Relaxed crystal structures

InAlSe3 (Cm), relaxed in r2SCAN+rVV10:
{"group": "Im", "cell": {"a": 11.92, "b": 3.947, "c": 5.704, "beta": 90.17}, "sites": [["Al", "2a", 0.3333, 0, 0], ["In", "2a", 0.6515, 0, 0.0043], ["Se", "2a", 0.482, 0, 0.7396], ["Se", "2a", 0.8379, 0, 0.7576], ["Se", "2a", 0.153, 0, 0.806]]}

InGaSe3 (Cmc21), relaxed in r2SCAN+rVV10:
{"group": "Cmc2_1", "cell": {"a": 3.956, "b": 20.649, "c": 6.526}, "sites": [["Ga", "4a", 0, 0.042, 0], ["In", "4a", 0, 0.7113, 0.9965], ["Se", "4a", 0, 0.9381, 0.8543], ["Se", "4a", 0, 0.5982, 0.8372], ["Se", "4a", 0, 0.2886, 0.9019]]}

InGaSe3 (C2/m), relaxed in r2SCAN+rVV10:
{"group": "C2/m", "cell": {"a": 17.245, "b": 3.936, "c": 7.528, "beta": 102.09}, "sites": [["Ga", "4i", 0.0886, 0, 0.8043], ["In", "4i", 0.3459, 0, 0.6868], ["Se", "4i", 0.1805, 0, 0.0914], ["Se", "4i", 0.4921, 0, 0.2512], ["Se", "4i", 0.8289, 0, 0.4268]]}
